Relaxed structures: Fm-3m Pd(110) on I4/mmm La2O2Te(103)

10 cells of Pd(110) on 3 of La2O2Te(103), with [3-3-2] along [3-1-1]; the film is strained by +2.9% and +0.4% in the plane and −1.4% along its normal. The learned potential PET-MAD placed the film on the substrate, for up to three pairs of terminations. DFT then relaxed up to 6 Å on each side of the interface, with the rest of the substrate held and the rest of the film rigid, and the same atoms of each slab alone.

The interface (La42O42Pd90Te21), relaxed in r2SCAN+rVV10:
195
Lattice="2.0565 8.9872 0 -12.339 0 0 0 0 44.8" pbc="T T F"
O -10.281 4.047 6.608
O -6.168 4.047 6.608
O -2.055 4.047 6.608
La -10.285 1.771 7.278
La -6.172 1.771 7.278
La -2.059 1.771 7.278
La -8.232 4.905 7.308
La -4.119 4.905 7.308
La -0.006 4.905 7.308
Te -10.29 7.929 7.274
Te -6.176 7.929 7.274
Te -2.063 7.929 7.274
O -8.227 2.67 8.022
O -4.114 2.67 8.022
O -0.001 2.67 8.022
O -10.282 1.33 9.536
O -6.169 1.33 9.536
O -2.056 1.33 9.536
La -8.228 7.998 10.142
La -4.115 7.998 10.142
La -0.002 7.998 10.142
Te -10.282 5.098 10.218
Te -6.169 5.098 10.218
Te -2.056 5.098 10.218
La -8.227 2.172 10.374
La -4.114 2.172 10.374
La -0.001 2.172 10.374
O -10.283 8.901 10.999
O -6.17 8.901 10.999
O -2.057 8.901 10.999
O -8.226 7.506 12.478
O -4.113 7.506 12.478
O 0 7.506 12.478
Te -10.283 2.307 13.226
Te -6.17 2.307 13.226
Te -2.057 2.307 13.226
La -8.226 5.225 13.153
La -4.113 5.225 13.153
La 0 5.225 13.153
La -10.283 8.375 13.299
La -6.17 8.375 13.299
La -2.057 8.375 13.299
O -10.283 6.094 13.974
O -6.169 6.094 13.974
O -2.056 6.094 13.974
O -8.226 4.683 15.469
O -4.113 4.683 15.469
O 0 4.683 15.469
La -8.226 2.402 16.144
La -4.113 2.402 16.144
La 0 2.402 16.144
Te -8.226 8.47 16.217
Te -4.113 8.47 16.217
Te 0 8.47 16.217
La -10.283 5.552 16.29
La -6.17 5.552 16.29
La -2.057 5.552 16.29
O -10.283 3.271 16.964
O -6.17 3.271 16.964
O -2.057 3.271 16.964
O -8.226 1.859 18.46
O -4.113 1.859 18.46
O 0 1.859 18.46
La -10.283 8.565 19.134
La -6.169 8.565 19.134
La -2.057 8.565 19.134
Te -8.226 5.647 19.207
Te -4.113 5.647 19.207
Te 0 5.647 19.207
La -10.283 2.728 19.28
La -6.17 2.728 19.28
La -2.057 2.728 19.28
O -10.283 0.447 19.955
O -6.17 0.447 19.955
O -2.057 0.447 19.955
O -2.067 8.036 21.445
O -10.282 8.041 21.457
O -6.173 8.05 21.458
La -2.077 5.745 22.145
La -10.284 5.751 22.146
La -6.163 5.761 22.15
Te -8.25 2.822 22.236
Te -4.14 2.827 22.19
Te -0.021 2.786 22.241
La -8.231 8.919 22.265
La -4.114 8.916 22.272
La -0.011 8.893 22.261
O -0.013 6.627 22.918
O -8.221 6.661 22.939
O -4.128 6.651 22.958
O -2.096 5.186 24.415
O -10.3 5.256 24.42
O -6.164 5.261 24.451
Te -4.137 0.002 25.063
La -2.127 2.898 25.128
Te -8.257 0.174 25.228
La -10.352 2.999 25.168
La -6.274 2.999 25.17
La -4.066 6.108 25.315
La -0.002 6.132 25.274
La -8.19 6.201 25.283
Te -10.285 8.943 25.262
O -0.064 3.81 25.744
O -4.149 3.718 25.758
O -8.294 3.925 25.829
Pd -8.66 1.77 27.518
Pd -9.942 7.376 27.505
Pd -4.115 0.188 27.62
Pd -0.244 1.093 27.596
Pd -1.491 6.506 27.645
Pd -5.991 8.125 27.586
Pd -4.658 2.928 27.664
Pd -0.762 3.785 27.706
Pd -9.228 4.526 27.677
Pd -5.46 5.5 27.74
Pd -6.376 1.022 28.842
Pd 0.851 5.576 28.848
Pd -10.32 0.109 28.861
Pd -2.46 1.976 28.898
Pd -10.881 2.801 28.891
Pd -7.027 3.663 28.906
Pd -3.071 4.692 28.905
Pd -7.7 6.416 28.863
Pd -3.737 7.34 28.872
Pd 0.186 8.269 28.875
Pd -4.135 0.155 30.249
Pd -8.659 1.922 30.238
Pd -9.904 7.346 30.236
Pd -6.004 8.211 30.242
Pd -0.226 1.064 30.26
Pd -4.761 2.837 30.262
Pd -0.831 3.758 30.275
Pd -9.303 4.638 30.283
Pd -5.385 5.537 30.348
Pd -1.441 6.451 30.307
Pd -10.314 0.151 31.595
Pd -6.41 1.044 31.587
Pd -2.5 1.955 31.608
Pd -10.922 2.844 31.614
Pd -7.035 3.734 31.617
Pd -3.105 4.645 31.617
Pd 0.803 5.553 31.607
Pd -7.662 6.443 31.608
Pd -3.731 7.351 31.606
Pd 0.18 8.255 31.606
Pd -4.147 0.156 32.97
Pd -0.239 1.055 32.97
Pd -8.671 1.953 32.97
Pd -4.764 2.852 32.97
Pd -0.856 3.751 32.97
Pd -9.288 4.649 32.97
Pd -5.381 5.548 32.97
Pd -1.473 6.447 32.97
Pd -9.905 7.346 32.97
Pd -5.997 8.244 32.97
Pd -10.315 0.156 34.292
Pd -6.408 1.055 34.292
Pd -2.5 1.953 34.292
Pd -10.932 2.852 34.292
Pd -7.024 3.751 34.292
Pd -3.117 4.649 34.292
Pd 0.79 5.548 34.292
Pd -7.641 6.447 34.292
Pd -3.734 7.346 34.292
Pd 0.173 8.244 34.292
Pd -4.145 0.157 35.635
Pd -0.237 1.056 35.635
Pd -8.669 1.954 35.635
Pd -4.761 2.853 35.635
Pd -0.854 3.752 35.635
Pd -9.286 4.651 35.635
Pd -5.378 5.549 35.635
Pd -1.471 6.448 35.635
Pd -9.903 7.347 35.635
Pd -5.995 8.245 35.635
Pd -10.313 0.154 37.036
Pd -6.406 1.053 37.036
Pd -2.498 1.952 37.036
Pd -10.93 2.85 37.036
Pd -7.022 3.749 37.036
Pd -3.115 4.648 37.036
Pd 0.792 5.546 37.036
Pd -7.639 6.445 37.036
Pd -3.732 7.344 37.036
Pd 0.175 8.243 37.036
Pd -4.143 0.153 38.26
Pd -0.236 1.052 38.26
Pd -8.668 1.95 38.26
Pd -4.76 2.849 38.26
Pd -0.853 3.748 38.26
Pd -9.284 4.646 38.26
Pd -5.377 5.545 38.26
Pd -1.47 6.444 38.26
Pd -9.901 7.343 38.26
Pd -5.994 8.241 38.26

The strained slab of Fm-3m Pd(110) alone (Pd90), relaxed in r2SCAN+rVV10:
90
Lattice="2.0565 8.9872 0 -12.339 0 0 0 0 24" pbc="T T F"
Pd -4.172 0.151 6.716
Pd -0.263 1.048 6.716
Pd -8.696 1.948 6.716
Pd -4.788 2.846 6.716
Pd -0.881 3.745 6.716
Pd -9.313 4.644 6.716
Pd -5.405 5.543 6.716
Pd -1.498 6.441 6.716
Pd -9.929 7.339 6.716
Pd -6.022 8.239 6.716
Pd -10.341 0.149 7.909
Pd -6.434 1.049 7.909
Pd -2.526 1.947 7.909
Pd -10.959 2.846 7.909
Pd -7.051 3.745 7.909
Pd -3.143 4.644 7.909
Pd 0.763 5.543 7.91
Pd -7.668 6.441 7.909
Pd -3.761 7.34 7.909
Pd 0.147 8.239 7.908
Pd -4.173 0.15 9.332
Pd -0.266 1.049 9.332
Pd -8.698 1.948 9.332
Pd -4.79 2.846 9.332
Pd -0.883 3.745 9.332
Pd -9.315 4.644 9.332
Pd -5.407 5.543 9.332
Pd -1.5 6.441 9.332
Pd -9.932 7.34 9.332
Pd -6.024 8.239 9.332
Pd -10.344 0.151 10.655
Pd -6.436 1.05 10.655
Pd -2.529 1.948 10.655
Pd -10.96 2.847 10.655
Pd -7.053 3.746 10.655
Pd -3.146 4.644 10.655
Pd 0.761 5.543 10.655
Pd -7.67 6.442 10.655
Pd -3.763 7.341 10.655
Pd 0.145 8.239 10.655
Pd -4.174 0.153 12.011
Pd -0.267 1.051 12.011
Pd -8.699 1.95 12.011
Pd -4.791 2.849 12.011
Pd -0.884 3.748 12.011
Pd -9.316 4.646 12.011
Pd -5.408 5.545 12.011
Pd -1.501 6.444 12.011
Pd -9.932 7.343 12.011
Pd -6.025 8.241 12.011
Pd -10.343 0.153 13.333
Pd -6.435 1.051 13.333
Pd -2.528 1.95 13.333
Pd -10.96 2.849 13.333
Pd -7.052 3.748 13.333
Pd -3.145 4.646 13.333
Pd 0.762 5.545 13.333
Pd -7.669 6.444 13.333
Pd -3.762 7.343 13.333
Pd 0.146 8.241 13.333
Pd -4.172 0.154 14.676
Pd -0.265 1.052 14.676
Pd -8.697 1.951 14.676
Pd -4.789 2.85 14.676
Pd -0.882 3.749 14.676
Pd -9.313 4.647 14.676
Pd -5.406 5.546 14.676
Pd -1.499 6.445 14.676
Pd -9.931 7.343 14.676
Pd -6.023 8.242 14.676
Pd -10.341 0.151 16.077
Pd -6.433 1.05 16.077
Pd -2.526 1.948 16.077
Pd -10.958 2.847 16.077
Pd -7.05 3.746 16.077
Pd -3.143 4.644 16.077
Pd 0.764 5.543 16.077
Pd -7.667 6.442 16.077
Pd -3.76 7.341 16.077
Pd 0.148 8.239 16.077
Pd -4.171 0.149 17.302
Pd -0.264 1.048 17.302
Pd -8.695 1.947 17.302
Pd -4.788 2.846 17.302
Pd -0.881 3.744 17.302
Pd -9.312 4.643 17.302
Pd -5.405 5.542 17.302
Pd -1.498 6.441 17.302
Pd -9.929 7.339 17.302
Pd -6.022 8.238 17.302
